Relaxed structures: amorphous SiO2/HfO2 with an oxide layer of 75% B and 25% Ta

Each slab has the added oxide between SiO2 below and HfO2 above. Learned potentials melted, quenched and relaxed it. DFT then relaxed only its middle, for up to 12 steps.

A slab (B6Hf24O110Si24Ta2), relaxed in r2SCAN:
166
Lattice="10.5 0 0 0 10.5 0 0 0 29" pbc="T T F"
O 8.393 4.509 5.199
O 8.244 7.063 5.189
O 7.973 9.884 5.274
O 0.347 5.81 5.41
O 7.394 2.097 5.542
O 5.726 4.216 5.674
O 3.001 4.612 5.703
Si 9.213 5.822 5.726
O 9.852 1.128 5.878
Si 8.248 0.815 6.05
Si 7.237 3.66 5.978
Si 8.273 8.459 6.031
O 0.649 3.451 6.121
Si 1.443 4.853 6.214
O 4.195 2.248 6.31
Si 4.308 3.884 6.398
O 9.821 8.393 6.467
Si 0.405 1.994 6.758
O 1.873 1.411 7.008
O 1.326 9.439 7.277
Si 3.43 1.327 7.398
O 9.158 5.789 7.352
O 7.431 8.527 7.446
O 3.8 10.243 7.503
O 7.784 0.582 7.604
O 7.485 3.846 7.591
O 1.698 5.361 7.744
Si 0.031 8.687 7.87
O 4.382 4.26 8.001
O 3.086 7.684 8.065
Si 2.68 9.255 8.125
O 10.147 2.132 8.153
Si 8.338 4.94 8.449
Si 7.905 9.722 8.485
Si 1.965 6.646 8.683
O 0.535 7.417 8.741
O 9.495 9.501 8.814
O 3.798 1.893 8.87
O 7.241 5.856 9.17
Si 4.374 3.328 9.344
O 9.476 4.293 9.378
Si 9.636 2.696 9.585
O 2.344 9.589 9.748
O 7.187 9.696 9.918
O 5.814 3.192 10.047
O 2.566 6.365 10.135
O 8.244 2.223 10.327
O 3.237 3.842 10.376
O 0.379 2.373 10.548
Si 7.088 5.935 10.772
Si 7.06 3.092 11.119
O 5.531 5.876 11.236
O 7.735 7.35 11.15
O 7.74 4.58 11.346
Si 7.169 8.857 11.315
Si 1.978 9.507 11.341
O 5.582 8.713 11.617
Si 2.248 6.639 11.676
O 0.964 0.168 11.836
O 1.403 8.004 11.758
Si 2.76 3.88 11.901
Si 0.744 1.769 11.986
O 1.774 5.183 12.197
O 3.294 9.598 12.294
O 2.138 2.497 12.413
O 3.734 6.946 12.543
O 6.513 2.713 12.559
O 7.922 9.528 12.561
Si 4.95 5.582 12.718
Si 4.459 8.584 12.73
O 4.055 4.234 12.794
O 10.124 2.296 13.036
O 9.671 5.419 13.377
O 9.079 7.717 13.496
B 8.307 8.831 13.729
O 5.971 5.432 13.893
B 9.573 6.62 14.126
Ta 9.834 3.76 14.234
O 5.003 8.521 14.212
Hf 6.141 3.276 14.516
O 6.282 1.35 14.825
O 8.178 3.417 14.891
O 7.882 9.238 14.929
O 0.92 3.715 15.199
O 3.394 5.771 15.247
O 10.011 6.557 15.382
O 2.192 8.276 15.415
O 4.253 3.081 15.596
Hf 4.054 7.514 15.819
Hf 6.44 10.282 15.907
Hf 2.659 4.237 16.122
O 4.409 9.914 16.287
B 1.577 8.884 16.44
O 6.214 4.19 16.645
B 3.383 0.096 16.824
O 2.054 10.168 16.849
O 5.916 6.646 16.865
O 8.997 0.545 17.026
O 9.286 4.65 17.208
B 6.384 5.415 17.247
O 0.501 8.437 17.174
Hf 10.317 6.296 17.326
O 6.199 1.139 17.421
O 1.619 5.37 17.514
O 3.422 1.284 17.56
O 0.407 1.852 17.57
O 3.482 7.75 17.624
B 9.543 1.628 17.683
Hf 5.047 2.772 17.672
O 7.072 9.28 17.701
O 3.422 3.899 18.108
Hf 9.247 9.356 18.099
O 8.792 7.381 18.192
O 7.011 5.386 18.497
O 8.741 2.329 18.571
Ta 1.724 1.007 18.777
Hf 6.722 7.53 18.88
Hf 8.682 4.288 19.036
Hf 6.718 0.49 19.285
O 0.229 10.368 19.269
O 10.431 5.355 19.432
O 5.684 2.473 19.527
Hf 2.042 4.695 19.457
Hf 3.407 8.131 19.499
O 2.695 10.047 19.501
O 5.022 6.791 19.593
O 8.342 9.909 19.794
O 1.556 2.596 19.851
O 5.532 9.515 19.889
O 2.081 6.651 20.062
O 7.314 7.059 20.73
O 9.683 8.023 20.98
O 9.021 3.913 21.071
O 3.899 4.464 21.253
Hf 10.324 9.994 21.327
O 3.916 1.085 21.413
O 6.53 1.083 21.362
O 9.237 1.187 21.39
O 6.427 4.53 21.372
O 3.966 7.934 21.377
O 1.145 4.557 21.596
Hf 0.475 6.553 21.578
Hf 5.406 2.811 21.748
Hf 5.512 6.344 21.779
O 1.217 0.898 21.92
Hf 0.074 2.755 21.855
O 1.238 8.502 22.126
Hf 5.313 10.024 22.091
Hf 8.088 7.766 22.45
O 6.112 8.292 22.58
Hf 7.999 4.458 22.774
O 9.391 6.19 22.786
Hf 7.867 1.144 22.927
Hf 2.692 4.56 22.898
O 8.827 9.665 22.889
Hf 2.933 7.907 23.035
Hf 2.792 1.28 23.059
O 4.039 2.881 23.289
O 6.76 2.897 23.257
O 6.961 6.132 23.276
O 4.118 6.172 23.298
O 1.663 6.315 23.34
O 9.235 2.814 23.408
O 1.562 2.89 23.461
O 3.493 9.861 23.484
O 6.25 0.201 23.666

A slab (B6Hf24O110Si24Ta2), relaxed in r2SCAN:
166
Lattice="10.5 0 0 0 10.5 0 0 0 29" pbc="T T F"
O 4.413 2.258 5.287
O 3.94 5.146 5.337
O 2.058 3.404 5.476
O 4.41 7.723 5.591
O 2.868 0.084 5.748
O 1.858 6.798 5.746
O 5.436 10.142 5.678
Si 3.628 3.621 5.821
O 9.622 7.086 5.795
Si 4.308 0.776 6.036
O 0.536 1.276 5.984
O 7.02 7.79 5.953
Si 3.434 6.524 6.073
Si 5.616 8.594 6.242
O 0.703 9.109 6.165
O 10.113 3.799 6.316
Si 0.883 2.815 6.405
O 7.891 5.193 6.426
Si 0.564 7.515 6.423
Si 8.194 6.815 6.546
Si 1.424 10.497 6.484
O 8.135 2.381 7.138
Si 8.693 3.921 7.09
O 3.928 3.719 7.41
O 4.317 1.161 7.627
O 3.536 6.479 7.683
O 1.507 2.741 7.921
O 5.439 8.671 7.859
O 0.491 7.145 8.019
O 1.609 0.13 8.106
O 8.406 7.182 8.127
O 6.822 0.281 8.155
Si 7.302 1.797 8.422
Si 4.563 2.6 8.364
O 6.127 2.892 8.462
O 8.848 4.271 8.65
Si 1.221 1.483 8.908
Si 6.03 9.64 9.009
O 10.133 1.582 9.122
Si 9.74 7.282 9.066
Si 3.55 6.461 9.296
O 5.134 6.494 9.738
O 9.779 8.771 9.71
O 4.061 2.801 9.873
O 2.923 5.106 9.941
O 4.842 10.232 9.938
O 7.793 1.763 9.968
O 2.655 7.624 10.034
O 7.033 8.83 9.971
Si 8.864 4.706 10.19
O 9.731 6.106 10.21
O 1.865 1.394 10.406
Si 9.31 1.836 10.484
O 7.351 5.037 10.641
Si 3.684 4.031 10.877
O 9.489 3.399 11.008
Si 5.993 5.855 10.975
Si 9.862 9.398 11.208
O 9.661 0.525 11.393
Si 2.266 8.135 11.54
Si 4.62 10.187 11.547
O 4.958 4.755 11.606
Si 7.047 8.604 11.576
O 0.843 8.931 11.672
Si 2.518 1.711 11.888
O 6.463 7.121 11.892
O 3.459 9.144 11.944
O 2.717 3.332 11.971
O 8.599 8.759 12.04
O 4.053 1.11 12.064
O 6.066 9.766 12.175
O 2.234 6.986 12.693
O 1.646 1.14 13.104
O 5.003 8.336 14.166
O 5.903 6.172 14.594
Hf 1.821 6.892 14.596
O 0.928 8.95 14.64
O 6.483 0.759 14.84
O 10.361 6.924 14.79
B 10.171 8.288 14.777
B 4.028 8.954 14.841
O 3.702 10.281 14.785
O 4.845 3.219 14.875
B 5.854 7.496 14.899
O 9.018 8.948 14.899
Hf 1.428 0.446 14.958
O 10.108 0.932 15.279
O 2.281 5.111 15.307
Ta 4.814 1.422 15.351
Hf 8.272 0.152 15.58
O 2.649 1.958 15.71
O 7.702 3.565 15.734
O 3.222 8.127 15.661
Hf 6.077 4.673 15.811
O 6.5 8.075 15.918
Hf 2.79 3.738 16.54
B 8.409 3.033 16.749
O 5.04 1.704 17.116
O 8.326 1.713 17.059
O 4.519 4.534 17.172
O 1.84 10.091 17.189
O 6.811 5.706 17.382
O 7.819 9.908 17.356
O 4.788 9.659 17.547
O 9.193 3.832 17.567
Ta 3.124 8.562 17.707
O 1.136 3.865 17.761
O 1.95 7.054 17.834
Hf 6.547 8.229 17.908
O 4.562 7.291 18.14
O 8.591 7.645 18.108
B 10.328 3.339 18.383
O 10.389 1.905 18.744
Hf 8.22 0.619 18.915
B 9.637 8.034 18.908
Hf 1.51 0.571 18.96
Hf 4.997 0.67 18.953
O 3.115 1.58 19.026
Hf 5.131 5.491 18.962
Hf 8.207 5.659 18.974
Hf 1.343 5.571 19.053
O 6.655 1.671 19.238
O 9.96 9.348 19.301
O 3.156 4.794 19.432
O 10.236 6.889 19.4
O 2.898 9.4 19.441
O 6.712 4.317 19.518
O 10.17 4.281 19.515
O 6.655 6.886 19.529
O 6.605 9.656 19.474
O 1.377 0.249 21.109
O 4.878 0.247 21.107
O 8.379 0.247 21.107
O 1.377 5.5 21.116
O 4.876 5.498 21.111
O 8.382 5.497 21.114
O 1.379 2.974 21.309
O 4.878 2.973 21.307
O 8.381 2.972 21.307
O 1.38 8.222 21.306
O 4.88 8.221 21.304
O 8.383 8.22 21.306
Hf 3.129 4.088 21.599
Hf 6.63 4.085 21.598
Hf 10.13 4.088 21.601
Hf 3.13 9.336 21.592
Hf 6.632 9.335 21.591
Hf 10.131 9.336 21.593
Hf 1.378 1.5 22.695
Hf 4.879 1.498 22.692
Hf 8.38 1.498 22.693
Hf 8.382 6.75 22.697
Hf 1.379 6.752 22.699
Hf 4.88 6.751 22.695
O 3.131 0.205 23.062
O 6.629 0.206 23.061
O 10.127 0.204 23.066
O 3.128 2.646 23.122
O 6.629 2.646 23.12
O 10.129 2.645 23.123
O 3.135 5.457 23.071
O 6.627 5.457 23.066
O 10.127 5.455 23.075
O 3.129 7.899 23.119
O 6.631 7.898 23.118
O 10.132 7.897 23.122

A slab (B6Hf24O110Si24Ta2), relaxed in r2SCAN:
166
Lattice="10.5 0 0 0 10.5 0 0 0 29" pbc="T T F"
O 0.461 9.756 5.267
O 0.655 1.933 5.372
O 9.621 7.134 5.462
O 3.019 0.403 5.7
O 9.746 4.379 5.766
Si 1.363 0.512 5.876
Si 9.87 8.713 5.96
O 8.379 9.39 5.95
Si 10.28 2.947 6.357
Si 9.252 5.818 6.41
O 5.738 10.232 6.38
O 7.651 5.815 6.815
O 3.642 8.702 6.818
Si 4.124 10.233 6.757
O 8.962 2.128 6.895
O 4.944 6.432 6.893
Si 7.14 9.61 7.007
O 2.16 6.698 7.356
O 0.056 8.493 7.413
O 1.25 0.537 7.493
Si 3.674 7.267 7.529
Si 6.43 6.566 7.608
O 0.745 3.134 7.673
O 6.796 8.162 7.671
O 10.139 5.967 7.766
Si 0.728 7.141 8.009
O 7.773 0.113 8.121
O 4.055 0.388 8.251
Si 8.644 1.46 8.347
Si 0.999 1.764 8.529
O 10.044 1.258 9.136
O 6.143 5.999 9.13
O 3.961 7.389 9.124
O 7.533 2.319 9.214
O 2.276 1.817 9.539
O 0.678 7.531 9.621
Si 3.661 0.974 9.687
Si 5.241 6.977 10.05
O 4.965 1.825 10.135
Si 6.576 1.742 10.384
O 10.225 3.675 10.367
O 8.681 8.484 10.381
O 6.027 8.312 10.529
O 7.042 0.212 10.662
Si 10.054 7.677 10.796
O 3.404 10.299 10.799
Si 7.333 9.17 10.985
O 4.929 6.083 11.335
O 9.766 6.204 11.364
Si 10.155 4.616 11.567
O 6.779 2.625 11.731
O 2.992 7.981 12.098
O 0.049 8.545 12.127
Si 3.317 9.564 12.216
O 1.029 4.576 12.548
O 7.356 9.146 12.627
O 8.899 4.248 12.712
Si 5.105 5.989 12.927
O 4.73 9.664 13.023
B 2.684 7.046 13.068
O 2.12 10.174 13.136
Ta 7.405 3.415 13.304
O 5.883 4.647 13.326
O 1.58 2.154 13.507
O 3.592 6.139 13.502
Si 6.046 8.861 13.52
O 5.887 7.256 13.59
Si 0.153 7.934 13.611
O 10.066 0.56 13.686
O 1.471 7.024 13.681
Si 1.432 3.724 13.827
Si 1.159 0.687 13.911
O 8.009 1.691 13.905
O 9.273 7.145 13.992
B 8.978 0.937 14.457
O 2.9 3.953 14.55
O 0.174 3.915 14.895
O 0.261 8.782 15.027
O 6.294 9.383 15.052
O 7.419 3.821 15.31
B 8.822 7.132 15.26
O 1.369 0.303 15.553
O 8.909 0.53 15.772
O 8.133 8.107 15.915
B 0.618 9.688 15.945
O 4.787 1.861 15.972
Si 0.013 4.991 16.048
O 9.14 6.001 16.034
B 7.148 9.062 16.039
Ta 3.637 3.301 16.151
O 1.335 5.87 16.203
B 6.692 4.276 16.304
O 5.356 4.677 16.298
O 1.96 2.602 16.592
O 0.414 9.666 17.305
O 6.952 9.688 17.281
O 10.183 4.436 17.566
O 7.233 4.497 17.609
Hf 8.704 0.716 17.725
O 3.391 4.704 17.708
O 3.508 10.128 17.652
Hf 1.843 0.92 17.802
O 7.041 1.829 17.829
Hf 5.219 0.82 17.888
O 6.929 7.017 17.945
O 3.558 7.256 17.872
O 10.413 1.708 17.979
O 3.685 2.118 18.111
Hf 5.173 5.958 18.084
Hf 1.833 6.116 18.111
O 10.475 7.069 18.141
Hf 8.72 5.966 18.253
O 8.797 9.745 19.128
Hf 10.44 3.268 19.325
Hf 6.985 8.571 19.289
Hf 0.091 8.698 19.319
Hf 3.513 8.793 19.285
Hf 7.033 3.25 19.362
O 5.366 9.834 19.356
Hf 3.395 3.509 19.462
O 1.609 4.622 19.486
O 5.267 4.557 19.473
O 1.727 9.913 19.452
O 1.749 2.105 19.735
O 8.751 4.559 19.661
O 5.386 2.006 19.806
O 8.712 2.028 19.791
O 5.235 7.321 19.795
O 8.662 7.32 19.838
O 1.842 7.409 19.795
O 0.009 3.222 21.46
O 3.506 3.224 21.457
O 7.008 3.224 21.458
O 0.012 8.475 21.454
O 3.51 8.474 21.456
O 7.012 8.475 21.455
O 0.008 0.695 21.654
O 3.508 0.696 21.651
O 7.011 0.699 21.652
O 0.006 5.947 21.654
O 3.51 5.947 21.653
O 7.007 5.947 21.652
Hf 1.758 1.811 21.942
Hf 5.259 1.811 21.94
Hf 8.76 1.812 21.943
Hf 1.758 7.06 21.938
Hf 5.258 7.062 21.939
Hf 8.756 7.061 21.94
Hf 0.007 4.474 23.044
Hf 3.508 4.474 23.042
Hf 7.006 4.474 23.042
Hf 0.009 9.722 23.041
Hf 3.508 9.725 23.04
Hf 7.01 9.725 23.04
O 1.758 3.179 23.415
O 5.258 3.178 23.412
O 8.76 3.18 23.415
O 1.758 8.429 23.409
O 5.261 8.43 23.41
O 8.759 8.43 23.411
O 1.759 0.37 23.468
O 5.258 0.371 23.464
O 8.758 0.371 23.469
O 1.758 5.62 23.465
O 5.258 5.62 23.467
O 8.755 5.62 23.468

A slab (B6Hf24O110Si24Ta2), relaxed in r2SCAN:
166
Lattice="10.5 0 0 0 10.5 0 0 0 29" pbc="T T F"
O 3.448 8.718 5.228
O 0.634 7.739 5.383
O 6.03 9.548 5.358
O 8.596 8.468 5.717
O 4.009 0.845 5.825
Si 4.506 9.771 5.94
O 7.993 0.663 5.99
Si 2.166 7.961 5.954
O 9.42 3.087 6.108
Si 7.485 9.611 6.131
O 9.349 5.873 6.2
O 2.666 6.396 6.18
O 3.148 3.468 6.292
Si 9.773 7.464 6.273
O 10.472 0.589 6.374
Si 9.185 1.55 6.668
Si 3.411 1.947 6.887
Si 9.834 4.478 6.913
Si 2.521 4.906 6.888
O 0.948 4.583 7.062
O 1.863 9.152 7.069
Si 1.078 0.036 7.43
O 2.069 1.305 7.545
O 4.611 9.432 7.537
O 7.209 9.273 7.694
O 10.144 7.732 7.849
O 4.399 2.02 8.185
O 3.348 5.159 8.246
O 8.902 1.745 8.268
O 9.188 4.302 8.402
Si 5.838 8.989 8.492
O 0.243 10.16 8.77
O 5.655 7.423 8.88
Si 9.426 2.941 9.227
Si 10.14 8.682 9.184
O 0.502 2.879 9.575
Si 4.32 2.262 9.768
Si 3.846 5.053 9.791
O 4.838 3.785 9.923
O 8.723 8.84 9.995
O 5.79 9.45 10.028
O 0.617 7.885 10.202
O 2.818 2.071 10.367
O 8.548 2.974 10.549
O 2.456 4.624 10.534
Si 5.376 7.796 10.517
Si 1.68 3.194 10.632
O 5.288 1.527 10.849
O 4.688 6.071 10.767
O 4.026 8.355 11.327
O 6.775 7.475 11.397
Si 8.11 8.435 11.471
Si 0.377 7.335 11.707
O 0.373 5.721 11.753
Si 8.288 3.051 12.116
O 0.988 3.203 12.103
O 6.692 3.443 12.24
O 9.396 7.767 12.224
Si 5.566 2.215 12.27
O 7.683 9.678 12.413
O 1.622 7.873 12.567
Si 0.204 4.478 12.746
Si 3.227 8.072 12.696
O 8.544 1.603 12.757
O 9.127 4.168 12.878
O 4.408 3.129 12.984
Hf 5.127 5.283 13.03
O 6.099 1.113 13.329
O 3.877 6.726 13.342
Si 7.605 0.436 13.373
O 3.415 9.35 13.673
O 6.713 5.818 14.053
O 0.759 4.826 14.209
B 2.809 10.431 14.217
O 3.599 1.04 14.456
O 1.518 0.028 14.636
O 7.994 0.116 14.91
O 4.666 4.655 14.905
O 2.074 3.018 15.009
B 1.704 4.339 15.046
Ta 4.376 2.635 15.097
O 9.852 1.93 15.294
O 0.878 7.108 15.719
O 6.252 3.185 15.764
O 2.325 5.205 15.908
Ta 6.581 5.345 15.884
B 2.136 6.573 15.903
Si 8.813 0.948 16.045
Hf 1.116 1.402 15.997
O 5.421 1.155 16.226
O 3.149 7.393 16.259
O 8.259 4.65 16.364
O 6.994 7.034 16.627
B 6.398 2.13 16.724
B 10.442 6.915 16.679
O 9.285 7.569 16.692
O 3.633 2.834 16.839
O 9.858 0.162 17.027
O 7.731 1.696 17.034
O 2.537 0.294 17.257
B 8.122 7.379 17.501
O 0.32 2.867 17.686
O 5.485 5.261 17.687
O 0.238 5.937 17.683
Hf 2.872 8.659 17.723
Hf 4.265 0.979 17.994
Hf 9.373 4.393 18.025
O 0.959 8.815 18
O 5.817 2.501 18.091
O 4.755 9.497 18.177
O 7.958 8.635 18.315
Hf 4.022 4.024 18.428
O 8.255 6.252 18.504
Hf 9.892 9.607 18.87
O 2.32 4.586 19.148
O 3.163 2.19 19.209
O 2.84 7.337 19.194
O 7.867 3.887 19.302
Hf 6.563 5.734 19.441
Hf 6.409 9.378 19.421
O 7.984 0.341 19.54
Hf 1.21 2.598 19.476
Hf 1.223 6.326 19.507
Hf 7.067 2.076 19.643
O 0.182 0.789 19.83
O 5.414 0.733 19.904
O 10.465 4.261 19.925
O 5.765 7.548 19.894
O 5.251 4.221 20.023
O 10.32 7.76 20.002
O 6.511 2.447 21.604
O 1.262 2.457 21.603
O 1.264 5.946 21.598
O 6.513 5.949 21.601
O 1.264 9.449 21.602
O 6.514 9.443 21.603
O 3.986 2.447 21.797
O 9.234 2.452 21.794
O 3.988 5.947 21.794
O 9.237 5.949 21.791
O 3.988 9.446 21.794
O 9.239 9.452 21.797
Hf 5.103 0.696 22.088
Hf 10.352 0.702 22.087
Hf 5.103 4.198 22.087
Hf 10.355 4.201 22.084
Hf 5.106 7.696 22.087
Hf 10.355 7.698 22.082
Hf 2.518 2.448 23.185
Hf 7.768 2.449 23.187
Hf 2.519 5.946 23.183
Hf 7.771 5.947 23.184
Hf 2.519 9.445 23.185
Hf 7.769 9.447 23.186
O 1.225 0.704 23.556
O 3.665 0.695 23.61
O 6.475 0.698 23.557
O 8.916 0.7 23.612
O 1.226 4.204 23.56
O 3.668 4.197 23.611
O 6.478 4.201 23.557
O 8.919 4.199 23.61
O 1.227 7.698 23.554
O 3.668 7.696 23.611
O 6.478 7.699 23.561
O 8.919 7.697 23.607

A slab (B6Hf24O110Si24Ta2), relaxed in r2SCAN:
166
Lattice="10.5 0 0 0 10.5 0 0 0 29" pbc="T T F"
O 6.463 9.793 5.314
O 0.962 0.732 5.367
O 8.982 10.395 5.375
O 3.79 0.089 5.596
O 9.45 2.54 5.616
O 8.366 7.775 5.552
O 7.145 3.904 5.695
O 9.337 5.275 5.925
Si 7.912 9.303 5.893
Si 9.97 1.032 5.975
O 4.889 5.607 5.998
O 4.597 8.189 6.042
Si 2.286 0.317 6.232
O 4.737 3.018 6.238
Si 5.062 9.721 6.152
Si 8.681 3.822 6.263
Si 5.747 4.28 6.43
Si 9.066 6.73 6.607
Si 4.341 6.861 6.903
O 0.046 7.358 6.937
O 1.889 9.407 6.943
O 2.49 1.681 7.105
O 2.732 6.909 7.248
Si 3.699 2.698 7.428
Si 1.471 7.931 7.501
O 7.829 9.237 7.527
O 9.979 0.842 7.591
O 5.452 10.163 7.691
O 8.748 3.639 7.883
O 8.011 6.479 7.866
O 3.157 4.156 7.968
O 6.177 4.528 7.98
O 5.326 6.929 8.213
O 4.516 2.015 8.647
O 0.675 4.201 8.607
Si 6.609 5.971 8.587
Si 6.807 9.943 8.581
O 7.693 0.747 9.02
Si 9.325 0.795 9.077
Si 9.748 3.684 9.143
O 1.315 8.253 9.055
Si 2.138 4.33 9.238
O 9.744 2.197 9.801
O 9.879 9.97 9.856
O 6.434 9.197 9.959
O 2.908 0.516 10.133
Si 3.733 1.916 10.101
O 1.754 5.659 10.139
O 2.647 3.131 10.2
O 9.519 4.868 10.235
O 6.912 5.929 10.166
Si 0.386 8.762 10.26
O 10.153 7.386 10.734
Si 0.207 5.857 10.767
O 4.038 8.832 11.044
Si 2.853 9.911 11.334
O 4.693 1.958 11.427
Si 5.623 9.003 11.357
O 1.398 9.255 11.417
O 4.883 5.322 11.568
Si 6.338 6.069 11.67
O 6.19 7.647 12.03
O 0.413 5.396 12.291
O 5.79 10.275 12.388
O 3.233 0.183 12.715
Si 4.675 0.946 12.736
O 2.67 3.955 12.83
Si 3.972 4.982 12.849
O 7.166 5.396 12.912
Si 1.704 5.229 13.203
O 2.981 6.274 13.165
O 9.94 9.508 13.577
O 4.95 4.461 13.998
B 9.515 0.186 14.125
O 10.099 1.36 14.136
O 4.866 1.689 14.146
O 10.45 7.313 14.103
O 7.662 2.846 14.232
B 9.574 8.361 14.216
Ta 6.783 4.463 14.582
O 1.071 5.286 14.697
B 0.204 6.292 14.941
O 8.352 0.145 14.972
O 8.443 8.287 14.987
B 4.649 2.483 15.262
B 7.798 9.438 15.41
Hf 8.976 2.207 15.654
O 8.668 4.386 15.718
O 3.364 2.666 15.77
O 5.718 3.029 15.944
O 6.44 5.812 15.91
O 10.122 6.244 16.189
O 6.757 9.456 16.232
O 0.358 2.826 16.28
B 9.435 5.087 16.556
Ta 1.984 2.793 17.059
O 7.852 2.041 17.363
O 9.94 0.584 17.514
O 2.195 0.863 17.56
O 1.923 4.712 17.669
Hf 5.775 6.216 17.733
O 4.63 8.008 17.73
O 4.592 4.503 17.83
O 9.719 4.784 17.837
O 1.932 8.002 17.81
O 9.992 8.148 17.943
O 5.093 0.973 17.977
Hf 5.969 9.545 18.048
Hf 6.038 2.904 18.126
Hf 0.712 6.384 18.243
Hf 0.836 9.796 18.164
O 7.038 4.792 18.439
O 7.064 7.614 18.507
Hf 8.819 1.167 19.121
O 2.378 2.743 19.055
O 7.575 10.018 19.164
Hf 3.51 0.989 19.312
Hf 3.323 4.588 19.369
Hf 3.353 8.008 19.354
Hf 8.695 8.252 19.396
Hf 8.648 4.277 19.489
O 2.274 9.832 19.611
O 7.417 2.636 19.674
O 2.11 6.29 19.696
O 4.729 2.822 19.828
O 9.986 2.778 19.792
O 4.69 6.292 19.765
O 9.769 6.317 19.813
O 4.764 9.671 19.806
O 10.063 9.9 19.833
O 3.568 1.05 21.49
O 8.821 1.055 21.475
O 3.569 4.539 21.496
O 8.821 4.551 21.476
O 3.571 8.037 21.489
O 8.823 8.049 21.473
O 0.846 1.051 21.685
O 6.092 1.051 21.673
O 0.847 4.55 21.688
O 6.094 4.549 21.679
O 6.095 8.047 21.669
O 0.849 8.052 21.68
Hf 4.974 2.799 21.975
Hf 10.23 2.801 21.967
Hf 4.976 6.297 21.974
Hf 10.232 6.301 21.963
Hf 4.978 9.798 21.966
Hf 10.233 9.801 21.964
Hf 2.314 1.047 23.076
Hf 7.562 1.052 23.058
Hf 2.312 4.546 23.08
Hf 7.565 4.552 23.061
Hf 2.313 8.047 23.074
Hf 7.565 8.051 23.055
O 8.852 2.805 23.433
O 3.604 6.296 23.448
O 8.853 6.305 23.427
O 3.605 9.793 23.437
O 8.852 9.802 23.425
O 1.161 2.799 23.504
O 3.605 2.792 23.453
O 6.413 2.801 23.495
O 1.161 6.302 23.5
O 6.414 6.304 23.495
O 1.162 9.799 23.502
O 6.414 9.801 23.488
